Relaxed surfaces of V2Ga2C (P63/mmc)

Miller indices refer to the conventional cell with roughly a = 2.9 Å, c = 17.8 Å. A slab's termination, or an adsorbate's site, needn't be the most stable one. Unless it was free, the lattice is the bulk crystal's, which may come from another functional.

A (10-10) slab (10 C, 20 Ga and 20 V atoms), relaxed in r2SCAN:
50
Lattice="2.9183 0 0 0 17.7127 0 0 0 28.0389" pbc="T T F"
Ga 1.459 12.015 7.405
Ga 1.459 14.554 7.405
V 0 10.005 8.347
V 0 16.564 8.347
C 1.459 0.07 8.879
C 1.459 8.786 8.879
V 0 1.04 9.815
V 0 7.816 9.815
Ga 0 12.069 9.927
Ga 0 14.5 9.927
Ga 1.459 3.177 10.53
Ga 1.459 5.68 10.53
V 1.459 9.976 10.673
V 1.459 16.593 10.673
C 0 0.002 11.514
C 0 8.855 11.514
V 1.459 1.101 12.344
V 1.459 7.756 12.344
Ga 1.459 12.054 12.397
Ga 1.459 14.515 12.397
Ga 0 3.202 13.06
Ga 0 5.654 13.06
V 0 9.961 13.18
V 0 16.608 13.18
C 1.459 0 14.019
C 1.459 8.856 14.019
V 0 1.104 14.859
V 0 7.752 14.859
Ga 0 12.058 14.979
Ga 0 14.511 14.979
Ga 1.459 3.198 15.642
Ga 1.459 5.659 15.642
V 1.459 9.957 15.695
V 1.459 16.612 15.695
C 0 8.858 16.525
C 0 17.711 16.525
V 1.459 1.12 17.366
V 1.459 7.737 17.366
Ga 1.459 12.033 17.509
Ga 1.459 14.536 17.509
Ga 0 3.212 18.112
Ga 0 5.644 18.112
V 0 9.896 18.224
V 0 16.673 18.224
C 1.459 8.926 19.16
C 1.459 17.643 19.16
V 0 1.149 19.692
V 0 7.708 19.692
Ga 1.459 3.158 20.634
Ga 1.459 5.698 20.634

A (0001) slab (2 C, 4 Ga and 4 V atoms), relaxed in r2SCAN:
10
Lattice="2.9183 0 0 -1.4591 2.5273 0 0 0 29.8071" pbc="T T F"
Ga 0 1.685 7.265
V 1.459 0.842 9.377
C 0 0 10.489
V 0 1.685 11.58
Ga 1.459 0.842 13.668
Ga 1.459 0.842 16.139
V 0 1.685 18.227
C 0 0 19.318
V 1.459 0.842 20.43
Ga 0 1.685 22.542

A (10-12) slab (10 C, 20 Ga and 20 V atoms), relaxed in r2SCAN:
50
Lattice="2.9183 0 0 0 18.4198 0 0 0 26.507" pbc="T T F"
V 0 15.463 7.57
Ga 0 10.556 7.661
V 1.459 8.44 8.098
C 0 7.136 8.292
Ga 0 12.966 8.292
C 1.459 16.482 8.318
Ga 0 1.3 8.902
V 1.459 5.945 8.922
Ga 0 3.769 8.971
V 0 17.188 9.499
V 1.459 14.812 9.669
Ga 1.459 10.015 10.18
V 0 7.779 10.342
Ga 1.459 12.401 10.712
C 1.459 6.471 10.849
C 0 15.668 10.814
Ga 1.459 0.459 11.054
V 0 5.179 11.334
Ga 1.459 2.946 11.408
V 1.459 16.463 11.942
V 0 14.137 12.132
Ga 0 9.287 12.548
V 1.459 7.051 12.765
Ga 0 11.666 13.156
C 0 5.742 13.253
C 1.459 14.952 13.253
Ga 0 18.239 13.351
V 1.459 4.434 13.742
Ga 0 2.198 13.959
V 0 15.768 14.375
V 1.459 13.441 14.565
Ga 1.459 8.538 15.099
V 0 6.306 15.173
Ga 1.459 11.025 15.453
C 1.459 5.014 15.658
C 0 14.237 15.693
Ga 1.459 17.503 15.795
V 0 3.706 16.165
Ga 1.459 1.47 16.327
V 1.459 15.093 16.838
V 0 12.717 17.007
Ga 0 7.716 17.536
V 1.459 5.539 17.585
Ga 0 10.185 17.605
C 0 4.349 18.215
C 1.459 13.423 18.189
Ga 0 16.939 18.215
V 1.459 3.045 18.409
Ga 0 0.929 18.846
V 0 14.441 18.937

A (1 0 -1 15) slab (20 C, 40 Ga and 40 V atoms), relaxed in r2SCAN with the first 53 atoms held:
100
Lattice="2.9183 0 0 1.4591 41.8433 0 0 0 28.5519" pbc="T T F"
Ga 2.918 6.628 11.643
Ga 1.459 33.554 11.559
C 1.459 41.013 11.601
Ga 2.918 12.251 11.738
V 1.459 16.953 11.85
V 1.459 37.493 12.028
C 1.459 18.946 12.136
V 1.459 0.4 12.245
V 1.459 20.94 12.423
Ga 2.918 25.642 12.535
Ga 2.918 31.265 12.629
Ga 1.459 4.338 12.713
C 2.918 38.723 12.671
Ga 1.459 9.961 12.807
V 2.918 14.663 12.92
V 2.918 35.203 13.098
C 2.918 16.657 13.206
V 1.459 39.954 13.314
V 2.918 18.65 13.493
Ga 1.459 23.352 13.605
Ga 1.459 28.975 13.699
C 1.459 36.434 13.741
Ga 2.918 2.049 13.783
Ga 2.918 7.672 13.877
V 1.459 12.373 13.989
V 1.459 32.913 14.168
C 1.459 14.367 14.276
V 2.918 37.664 14.384
V 1.459 16.361 14.563
Ga 2.918 21.062 14.675
Ga 2.918 26.685 14.769
C 2.918 34.144 14.811
Ga 1.459 5.382 14.947
Ga 2.918 41.602 14.853
V 2.918 10.084 15.059
V 2.918 30.624 15.237
C 2.918 12.077 15.346
V 1.459 35.374 15.454
V 2.918 14.071 15.632
Ga 1.459 18.773 15.744
Ga 1.459 24.396 15.839
C 1.459 31.854 15.881
Ga 1.459 39.313 15.923
Ga 2.918 3.092 16.017
V 1.459 7.794 16.129
V 1.459 28.334 16.307
C 1.459 9.788 16.416
V 2.918 33.085 16.524
V 1.459 11.781 16.702
Ga 2.918 16.483 16.814
Ga 2.918 22.106 16.908
C 2.918 29.564 16.951
Ga 2.918 37.023 16.993
Ga 2.918 0.885 7.302
Ga 2.918 21.455 7.379
Ga 2.918 40.617 8.323
Ga 1.459 19.197 8.473
V 2.918 23.75 8.703
V 1.459 2.517 8.865
C 2.918 25.591 8.889
C 2.918 3.816 9.358
Ga 1.459 38.144 9.392
Ga 2.918 16.905 9.565
V 1.459 21.471 9.76
V 2.918 0.239 9.944
C 1.459 23.523 10.003
V 1.459 25.584 10.103
V 1.459 4.845 10.205
Ga 2.918 35.853 10.482
C 1.459 1.469 10.557
Ga 1.459 14.568 10.652
V 2.918 19.235 10.79
V 2.918 39.773 10.943
C 2.918 21.24 11.101
V 2.918 2.706 11.183
V 2.918 23.231 11.354
Ga 1.459 27.747 11.552
Ga 1.459 0.999 17.061
V 2.918 5.497 17.203
C 2.918 7.509 17.449
V 2.918 26.032 17.367
V 1.459 30.805 17.609
V 2.918 9.5 17.765
Ga 1.459 14.167 17.898
C 1.459 27.268 17.996
Ga 1.459 34.724 18.07
V 1.459 3.281 18.246
V 1.459 23.89 18.342
C 1.459 5.229 18.585
V 2.918 28.498 18.609
V 1.459 7.241 18.787
Ga 2.918 11.826 18.987
C 2.918 24.92 19.188
Ga 2.918 32.432 19.162
V 1.459 26.217 19.684
V 2.918 4.999 19.858
Ga 1.459 9.498 20.092
Ga 1.459 29.961 20.23
Ga 2.918 7.198 21.202
Ga 2.918 27.846 21.25

A (20-21) slab (18 C, 36 Ga and 36 V atoms), relaxed in r2SCAN with the first 37 atoms held:
90
Lattice="2.9183 0 0 1.4591 35.5155 0 0 0 27.6458" pbc="T T F"
Ga 2.918 5.167 11.543
V 1.459 18.349 11.639
V 2.918 9.455 11.849
C 2.918 34.976 11.98
V 1.459 24.981 12.112
V 2.918 16.087 12.322
Ga 1.459 29.269 12.418
C 1.459 8.294 12.61
Ga 2.918 20.376 12.628
Ga 1.459 31.729 12.593
Ga 2.918 22.835 12.803
V 2.918 0.501 12.899
V 2.918 27.123 13.109
C 1.459 17.128 13.241
V 2.918 7.134 13.372
V 2.918 33.755 13.582
Ga 2.918 11.422 13.678
Ga 1.459 2.528 13.888
Ga 2.918 13.881 13.854
C 1.459 25.962 13.871
Ga 1.459 4.987 14.064
V 2.918 18.169 14.159
V 1.459 9.275 14.37
C 1.459 34.796 14.501
V 2.918 24.801 14.633
V 1.459 15.908 14.843
Ga 2.918 29.09 14.938
C 2.918 8.115 15.131
Ga 1.459 20.196 15.149
Ga 2.918 31.549 15.114
Ga 1.459 22.655 15.324
V 1.459 0.321 15.42
V 1.459 26.943 15.63
C 2.918 16.948 15.761
V 1.459 6.954 15.893
V 1.459 33.575 16.103
Ga 1.459 11.242 16.199
Ga 1.459 29.577 7.464
Ga 1.459 32.122 7.644
V 2.918 16.443 7.665
C 1.459 17.662 8.128
V 2.918 27.503 8.274
Ga 2.918 11.609 8.693
C 1.459 26.251 8.724
V 2.918 34.061 8.742
Ga 2.918 14.108 8.813
V 2.918 18.515 9.169
C 1.459 35.239 9.36
V 1.459 9.605 9.532
V 2.918 25.222 9.597
V 1.459 16.239 9.735
C 2.918 8.36 9.987
Ga 2.918 29.456 9.977
Ga 1.459 20.574 10.071
Ga 2.918 31.885 10.145
Ga 1.459 23.049 10.222
V 1.459 0.62 10.364
V 1.459 27.311 10.6
C 2.918 17.303 10.738
V 1.459 7.34 10.87
V 1.459 33.919 11.07
Ga 1.459 11.626 11.222
Ga 2.918 2.687 11.28
Ga 1.459 14.088 11.306
C 2.918 26.136 11.367
Ga 2.918 2.358 16.346
Ga 1.459 13.721 16.434
C 2.918 25.783 16.38
Ga 2.918 4.798 16.511
V 1.459 17.995 16.683
V 2.918 9.054 16.882
V 1.459 24.6 17.138
C 2.918 34.54 17.096
V 2.918 15.778 17.37
Ga 1.459 31.297 17.406
Ga 2.918 20.026 17.603
Ga 1.459 28.811 17.604
V 2.918 0.16 17.744
C 1.459 8.024 17.76
Ga 2.918 22.454 17.76
V 2.918 6.769 18.211
V 2.918 26.673 18.163
C 1.459 16.67 18.381
Ga 1.459 2.117 18.824
Ga 1.459 4.679 18.998
V 2.918 17.844 19.009
C 1.459 25.638 19.025
V 2.918 24.389 19.472
Ga 1.459 19.777 20.104
Ga 1.459 22.316 20.279

A (10-11) slab (10 C, 20 Ga and 20 V atoms), relaxed in r2SCAN with the first 20 atoms held:
50
Lattice="2.9183 0 0 1.4591 17.8921 0 0 0 28.0253" pbc="T T F"
V 1.459 17.795 11.762
C 1.459 7.697 12.023
V 2.918 15.491 12.284
V 2.918 6.485 12.701
Ga 1.459 1.854 12.891
Ga 1.459 4.295 13.239
Ga 2.918 10.741 13.308
C 1.459 16.464 13.274
Ga 2.918 13.182 13.656
V 1.459 8.551 13.847
V 2.918 17.438 14.264
C 2.918 7.34 14.525
V 1.459 15.134 14.786
V 1.459 6.128 15.203
Ga 2.918 1.497 15.393
Ga 2.918 3.938 15.741
Ga 1.459 10.384 15.81
C 2.918 16.107 15.776
Ga 1.459 12.825 16.158
V 2.918 8.194 16.349
V 2.918 16.173 7.659
C 1.459 17.356 8.209
Ga 2.918 11.292 8.334
Ga 2.918 13.77 8.633
V 1.459 9.244 9.042
V 1.459 0.24 9.308
C 2.918 7.97 9.407
V 1.459 15.829 9.717
V 1.459 6.889 10.21
Ga 2.918 2.227 10.36
Ga 2.918 4.683 10.683
C 2.918 16.815 10.789
Ga 1.459 11.126 10.875
Ga 1.459 13.573 11.127
V 2.918 8.922 11.345
V 1.459 17.092 16.756
C 1.459 6.986 17.015
V 2.918 14.793 17.341
V 2.918 5.754 17.689
Ga 1.459 1.155 17.831
Ga 1.459 3.568 18.162
Ga 2.918 12.421 18.44
C 1.459 15.695 18.369
Ga 2.918 9.925 18.45
V 1.459 7.75 18.855
V 2.918 16.785 19.087
C 2.918 6.658 19.644
V 1.459 5.381 20.002
Ga 2.918 0.739 20.323
Ga 2.918 3.262 20.669

A (20-23) slab (18 C, 36 Ga and 36 V atoms), relaxed in r2SCAN with the first 37 atoms held:
90
Lattice="2.9183 0 0 1.4591 36.2277 0 0 0 27.0967" pbc="T T F"
C 1.459 7.073 11.424
Ga 2.918 28.4 11.681
Ga 1.459 1.185 11.887
V 1.459 17.165 11.861
V 2.918 5.818 12.017
C 1.459 34.112 12.042
V 1.459 26.178 12.067
V 2.918 14.831 12.223
Ga 2.918 30.811 12.197
Ga 1.459 3.596 12.403
C 2.918 24.923 12.66
Ga 2.918 10.022 12.916
Ga 2.918 19.035 13.122
V 2.918 35.015 13.096
V 1.459 7.8 13.302
C 1.459 15.734 13.277
V 1.459 23.667 13.252
Ga 2.918 12.433 13.432
V 1.459 32.68 13.458
Ga 2.918 21.446 13.638
C 2.918 6.545 13.895
Ga 1.459 27.871 14.152
V 2.918 16.637 14.332
Ga 2.918 0.656 14.358
V 1.459 5.289 14.488
V 2.918 25.649 14.538
C 2.918 33.583 14.513
V 1.459 14.302 14.694
Ga 1.459 30.282 14.668
Ga 2.918 3.067 14.874
C 1.459 24.394 15.131
Ga 1.459 9.493 15.388
Ga 1.459 18.506 15.594
V 1.459 34.486 15.568
C 2.918 15.205 15.749
V 2.918 23.138 15.724
V 2.918 7.271 15.774
V 2.918 15.843 7.645
Ga 2.918 10.937 7.987
C 1.459 16.978 8.285
Ga 2.918 13.383 8.45
V 1.459 8.851 8.558
C 2.918 7.559 8.834
V 1.459 33.644 8.824
Ga 1.459 28.75 9.203
V 2.918 17.672 9.437
V 1.459 6.42 9.548
C 2.918 34.717 9.489
Ga 2.918 1.747 9.643
V 1.459 15.349 9.683
Ga 1.459 31.204 9.733
Ga 2.918 4.232 9.808
V 2.918 26.649 9.77
C 1.459 25.359 10.067
Ga 1.459 10.583 10.517
Ga 1.459 19.576 10.627
V 1.459 35.531 10.595
V 2.918 8.351 10.84
C 2.918 16.255 10.823
V 2.918 24.227 10.797
Ga 1.459 13.001 10.93
V 2.918 33.162 10.966
Ga 1.459 22.005 11.099
Ga 1.459 11.964 15.758
Ga 1.459 20.913 16.039
V 2.918 32.156 15.986
C 1.459 6.017 16.354
Ga 1.459 0.139 16.767
V 1.459 16.147 16.839
Ga 2.918 27.251 16.756
V 2.918 4.74 16.939
Ga 2.918 29.736 16.931
V 1.459 25.065 17.006
C 1.459 32.982 17.075
V 2.918 13.778 17.174
Ga 1.459 2.525 17.261
C 2.918 23.929 17.727
V 2.918 34.019 17.864
Ga 2.918 8.828 17.999
Ga 2.918 11.298 17.965
Ga 2.918 18.103 18.044
V 1.459 22.639 18.006
V 1.459 6.649 18.246
C 1.459 14.567 18.298
Ga 2.918 20.545 18.557
V 2.918 15.653 18.948
C 2.918 5.499 18.951
V 1.459 4.201 19.223
Ga 1.459 35.776 19.227
Ga 2.918 2.043 19.743

A (1 0 -1 15) slab (20 C, 40 Ga and 40 V atoms), relaxed in r2SCAN with the first 53 atoms held:
100
Lattice="2.9183 0 0 1.4591 41.8433 0 0 0 28.5519" pbc="T T F"
Ga 2.918 6.628 11.643
Ga 1.459 33.554 11.559
C 1.459 41.013 11.601
Ga 2.918 12.251 11.738
V 1.459 16.953 11.85
V 1.459 37.493 12.028
C 1.459 18.946 12.136
V 1.459 0.4 12.245
V 1.459 20.94 12.423
Ga 2.918 25.642 12.535
Ga 2.918 31.265 12.629
Ga 1.459 4.338 12.713
C 2.918 38.723 12.671
Ga 1.459 9.961 12.807
V 2.918 14.663 12.92
V 2.918 35.203 13.098
C 2.918 16.657 13.206
V 1.459 39.954 13.314
V 2.918 18.65 13.493
Ga 1.459 23.352 13.605
Ga 1.459 28.975 13.699
C 1.459 36.434 13.741
Ga 2.918 2.049 13.783
Ga 2.918 7.672 13.877
V 1.459 12.373 13.989
V 1.459 32.913 14.168
C 1.459 14.367 14.276
V 2.918 37.664 14.384
V 1.459 16.361 14.563
Ga 2.918 21.062 14.675
Ga 2.918 26.685 14.769
C 2.918 34.144 14.811
Ga 1.459 5.382 14.947
Ga 2.918 41.602 14.853
V 2.918 10.084 15.059
V 2.918 30.624 15.237
C 2.918 12.077 15.346
V 1.459 35.374 15.454
V 2.918 14.071 15.632
Ga 1.459 18.773 15.744
Ga 1.459 24.396 15.839
C 1.459 31.854 15.881
Ga 1.459 39.313 15.923
Ga 2.918 3.092 16.017
V 1.459 7.794 16.129
V 1.459 28.334 16.307
C 1.459 9.788 16.416
V 2.918 33.085 16.524
V 1.459 11.781 16.702
Ga 2.918 16.483 16.814
Ga 2.918 22.106 16.908
C 2.918 29.564 16.951
Ga 2.918 37.023 16.993
Ga 2.918 0.885 7.304
Ga 2.919 21.398 7.381
V 1.458 25.422 7.616
Ga 2.918 40.612 8.321
Ga 1.46 19.173 8.503
V 2.918 23.719 8.598
V 1.459 2.517 8.866
C 2.917 25.819 8.855
C 2.918 3.812 9.368
Ga 1.459 38.143 9.391
Ga 2.918 16.87 9.567
V 1.459 21.477 9.759
V 2.918 0.234 9.942
C 1.459 23.484 10.023
V 1.459 4.843 10.215
V 1.459 25.506 10.197
Ga 2.918 35.853 10.482
C 1.459 1.463 10.552
Ga 1.459 14.56 10.66
V 2.918 19.23 10.787
V 2.918 39.773 10.943
C 2.918 21.237 11.099
V 2.918 2.695 11.186
V 2.918 23.234 11.355
Ga 1.459 27.749 11.526
Ga 1.458 1.043 17.045
V 2.918 5.509 17.303
C 2.918 7.514 17.447
V 2.918 26.03 17.368
V 1.459 30.804 17.609
V 2.919 9.509 17.76
Ga 1.459 14.166 17.9
C 1.459 27.267 17.996
Ga 1.459 34.725 18.067
V 1.459 23.891 18.345
C 1.458 5.192 18.64
V 2.918 28.497 18.609
V 1.46 7.308 18.853
Ga 2.918 11.858 18.982
C 2.918 24.92 19.192
Ga 2.918 32.432 19.161
V 1.459 26.218 19.686
V 2.916 5.522 19.913
Ga 1.46 9.633 20.074
Ga 1.459 29.961 20.23
Ga 2.918 27.849 21.251
Ga 2.921 7.63 21.381

A (10-14) slab (10 C, 20 Ga and 20 V atoms), relaxed in r2SCAN with the first 20 atoms held:
50
Lattice="2.9183 0 0 0 20.3945 0 0 0 26.9981" pbc="T T F"
Ga 1.459 16.071 11.606
V 0 11.084 11.67
V 1.459 13.419 12.032
Ga 0 8.433 12.096
V 0 2.804 12.764
Ga 1.459 18.212 12.828
C 1.459 1.428 12.949
C 1.459 11.625 12.949
V 0 0.052 13.133
Ga 1.459 5.038 13.069
Ga 0 14.818 13.801
V 1.459 9.832 13.865
V 0 12.166 14.227
Ga 1.459 7.18 14.291
V 1.459 1.551 14.959
Ga 0 16.96 15.023
C 0 0.175 15.144
C 0 10.373 15.144
Ga 0 3.786 15.264
V 1.459 19.194 15.328
V 0 13.251 7.538
Ga 0 10.686 7.691
C 1.459 14.164 8.446
V 1.459 12.354 9.531
Ga 0 17.287 9.629
V 0 14.685 9.749
Ga 1.459 9.758 9.865
Ga 0 19.611 10.533
C 0 2.696 10.621
V 1.459 4.019 10.744
C 0 12.925 10.781
Ga 0 6.229 10.868
V 1.459 1.386 10.953
Ga 1.459 13.542 16.003
V 0 8.593 16.096
Ga 0 6.02 16.317
V 1.459 10.95 16.453
V 0 0.246 17.107
Ga 1.459 15.714 17.166
C 1.459 19.296 17.318
C 1.459 9.041 17.401
Ga 1.459 2.425 17.465
V 0 17.928 17.532
Ga 0 12.458 18.237
V 0 9.853 18.366
V 1.459 19.489 19.296
Ga 0 1.344 19.545
Ga 0 14.659 19.463
V 1.459 16.839 19.564
C 0 18.162 19.667

A (1 0 -1 14) slab (20 C, 40 Ga and 40 V atoms), relaxed in r2SCAN with the first 65 atoms held:
100
Lattice="2.9183 0 0 0 39.5681 0 0 0 30.8339" pbc="T T F"
V 0 1.409 11.79
Ga 1.459 36.274 11.805
Ga 1.459 30.65 11.863
C 0 3.409 12.023
C 1.459 23.193 12.023
Ga 1.459 15.736 12.183
V 0 5.41 12.256
V 1.459 19.686 12.545
V 0 24.441 12.633
Ga 0 34.014 12.937
V 1.459 38.717 12.922
Ga 0 28.39 12.995
C 1.459 1.149 13.154
C 0 20.933 13.154
Ga 0 13.477 13.314
V 1.459 3.15 13.387
Ga 0 7.853 13.372
V 0 17.426 13.676
V 1.459 22.181 13.764
Ga 1.459 26.13 14.126
Ga 1.459 31.754 14.068
V 0 36.457 14.053
C 1.459 18.673 14.286
C 0 38.458 14.286
Ga 1.459 11.217 14.445
V 0 0.89 14.518
Ga 1.459 5.593 14.503
V 1.459 15.166 14.807
V 0 19.921 14.895
Ga 0 29.494 15.199
V 1.459 34.197 15.184
Ga 0 23.87 15.257
C 0 16.414 15.417
C 1.459 36.198 15.417
Ga 0 3.333 15.634
Ga 0 8.957 15.577
V 1.459 38.198 15.65
V 0 12.906 15.939
V 1.459 17.661 16.027
Ga 1.459 27.234 16.331
V 0 31.937 16.316
Ga 1.459 21.611 16.389
C 1.459 14.154 16.548
C 0 33.938 16.548
Ga 1.459 6.697 16.708
Ga 1.459 1.073 16.766
V 0 35.938 16.781
V 1.459 10.646 17.07
V 0 15.401 17.158
V 1.459 29.677 17.447
Ga 0 19.351 17.52
Ga 0 24.974 17.462
C 0 11.894 17.68
C 1.459 31.678 17.68
Ga 0 4.437 17.839
V 1.459 33.678 17.912
Ga 0 38.381 17.897
V 0 8.386 18.201
V 1.459 13.141 18.289
V 0 27.417 18.578
Ga 1.459 17.091 18.651
C 1.459 9.634 18.811
C 0 29.418 18.811
V 0 31.418 19.044
Ga 1.459 36.121 19.029
Ga 1.459 24.792 7.677
Ga 1.459 5.207 7.792
Ga 0 3.121 8.362
Ga 0 22.711 8.756
V 0 26.465 9.196
Ga 1.459 1.117 9.497
V 0 6.275 9.711
C 1.459 27.778 9.652
Ga 1.459 20.271 9.888
V 1.459 24.218 10.337
V 0 28.829 10.47
V 1.459 3.7 10.655
Ga 0 38.527 10.678
C 1.459 5.676 10.946
C 0 25.466 10.916
Ga 0 18.01 11.042
V 1.459 7.639 11.101
V 0 21.937 11.399
V 1.459 26.72 11.507
V 1.459 6.263 19.224
V 0 10.88 19.373
V 1.459 25.199 19.718
Ga 0 14.808 19.802
C 1.459 27.166 19.94
C 0 7.312 20.048
V 1.459 29.175 20.192
Ga 0 33.907 20.152
V 1.459 8.616 20.518
Ga 1.459 12.4 20.945
C 0 24.975 20.899
V 0 26.806 21.254
Ga 1.459 31.865 21.332
Ga 0 10.302 22.029
Ga 0 29.975 22.458
Ga 1.459 27.95 23.141

A (10-13) slab (10 C, 20 Ga and 20 V atoms), relaxed in r2SCAN with the first 20 atoms held:
50
Lattice="2.9183 0 0 1.4591 19.2672 0 0 0 26.5642" pbc="T T F"
Ga 1.459 17.564 11.295
V 1.459 5.51 11.634
Ga 2.918 7.764 11.682
V 2.918 12.617 11.927
C 2.918 4.164 11.974
V 1.459 14.978 12.021
Ga 2.918 0.563 12.265
V 1.459 2.818 12.314
Ga 2.918 10.031 12.653
C 1.459 13.3 13.136
Ga 2.918 16.569 13.618
V 2.918 4.515 13.957
Ga 1.459 6.77 14.006
C 1.459 3.169 14.297
V 1.459 11.623 14.25
V 2.918 13.983 14.344
V 2.918 1.823 14.637
Ga 2.918 18.836 14.589
Ga 1.459 9.036 14.976
C 2.918 12.306 15.459
V 2.918 14.364 7.615
Ga 2.918 11.811 7.948
C 1.459 15.358 8.4
Ga 2.918 18.538 9.186
Ga 1.459 8.667 9.305
C 1.459 5.144 9.511
V 2.918 6.467 9.471
V 1.459 13.593 9.62
V 2.918 15.972 9.647
Ga 1.459 1.679 9.84
V 2.918 3.884 9.998
Ga 1.459 11.005 10.303
C 2.918 14.32 10.828
Ga 1.459 15.533 15.962
V 1.459 3.485 16.259
Ga 2.918 5.693 16.478
C 2.918 2.153 16.607
V 2.918 10.631 16.608
V 1.459 13.01 16.69
Ga 1.459 17.821 16.841
V 1.459 0.801 16.959
Ga 2.918 8.093 17.096
C 1.459 11.221 17.853
Ga 2.918 14.675 18.292
V 2.918 2.459 18.577
Ga 1.459 4.657 18.629
V 2.918 12.117 18.734
C 1.459 1.183 19.066
V 1.459 19.135 19.104
Ga 2.918 16.978 19.257

A (10-15) slab (10 C, 20 Ga and 20 V atoms), relaxed in r2SCAN with the first 26 atoms held:
50
Lattice="2.9183 0 0 1.4591 21.7582 0 0 0 27.6866" pbc="T T F"
V 2.918 1.259 11.648
Ga 2.918 6.926 11.552
V 1.459 20.241 11.738
C 2.918 21.629 11.693
Ga 1.459 14.574 11.834
V 1.459 11.893 11.991
Ga 1.459 3.451 12.177
C 1.459 10.016 12.722
Ga 1.459 16.582 13.266
V 1.459 8.139 13.452
Ga 1.459 5.458 13.609
V 2.918 21.549 13.705
V 2.918 18.774 13.795
C 1.459 20.161 13.75
Ga 2.918 13.107 13.891
V 2.918 10.425 14.048
Ga 2.918 1.983 14.234
C 2.918 8.548 14.779
Ga 2.918 15.114 15.323
V 2.918 6.671 15.51
Ga 2.918 3.99 15.666
C 2.918 18.694 15.808
V 1.459 20.081 15.763
Ga 1.459 11.639 15.949
V 1.459 17.306 15.852
V 1.459 8.957 16.106
Ga 2.918 9.5 7.4
V 2.918 12.055 7.516
C 1.459 12.885 8.497
V 1.459 10.964 9.419
Ga 1.459 8.329 9.516
V 2.918 13.327 9.831
Ga 2.918 15.932 9.965
C 2.918 11.504 10.702
Ga 2.918 18.174 11.064
V 2.918 9.606 11.414
Ga 1.459 0.532 16.256
C 1.459 6.968 16.857
Ga 1.459 13.684 17.323
C 1.459 17.244 17.844
V 2.918 18.615 17.765
V 2.918 7.671 17.906
V 2.918 15.853 17.911
Ga 2.918 10.288 18.046
Ga 1.459 20.74 18.382
Ga 2.918 12.379 19.484
V 1.459 14.55 19.815
V 1.459 17.216 19.826
C 2.918 15.856 20.057
Ga 2.918 19.424 20.334

A (10-16) slab (12 C, 24 Ga and 24 V atoms), relaxed in r2SCAN with the first 37 atoms held:
60
Lattice="2.9183 0 0 0 23.3169 0 0 0 30.2353" pbc="T T F"
Ga 1.459 18.304 11.76
V 0 12.102 11.996
Ga 0 14.787 12.076
V 0 20.441 12.48
C 0 10.168 12.558
C 1.459 21.827 12.558
V 0 23.213 12.636
Ga 0 5.55 13.04
V 0 8.234 13.12
Ga 1.459 2.033 13.356
Ga 0 16.66 13.68
V 1.459 10.459 13.915
Ga 1.459 13.144 13.996
V 1.459 18.797 14.4
C 1.459 8.525 14.478
C 0 20.183 14.478
V 1.459 21.569 14.555
Ga 1.459 3.906 14.959
V 1.459 6.591 15.04
Ga 0 0.389 15.276
Ga 1.459 15.017 15.599
V 0 8.815 15.835
Ga 0 11.5 15.916
V 0 17.153 16.32
C 0 6.881 16.398
C 1.459 18.54 16.398
V 0 19.926 16.475
Ga 0 2.262 16.879
V 0 4.947 16.96
Ga 1.459 22.063 17.196
Ga 0 13.373 17.519
V 1.459 7.172 17.755
Ga 1.459 9.856 17.836
V 1.459 15.51 18.24
C 1.459 5.238 18.317
C 0 16.896 18.317
V 1.459 18.282 18.395
Ga 1.459 10.13 7.18
V 1.459 12.655 7.552
C 0 13.392 8.607
Ga 0 8.787 9.18
V 0 11.406 9.352
V 1.459 13.71 9.974
Ga 1.459 16.285 10.29
C 1.459 11.812 10.678
Ga 1.459 7.186 11.117
V 1.459 9.845 11.223
Ga 0 20.43 19.11
Ga 1.459 11.773 19.386
V 0 5.755 19.462
Ga 0 8.338 19.802
V 0 13.883 20.163
C 1.459 15.275 20.22
V 0 16.649 20.264
Ga 1.459 18.684 21.096
Ga 0 10.291 21.414
V 1.459 12.421 21.945
V 1.459 15.075 22.192
C 0 13.7 22.303
Ga 0 17.221 22.911
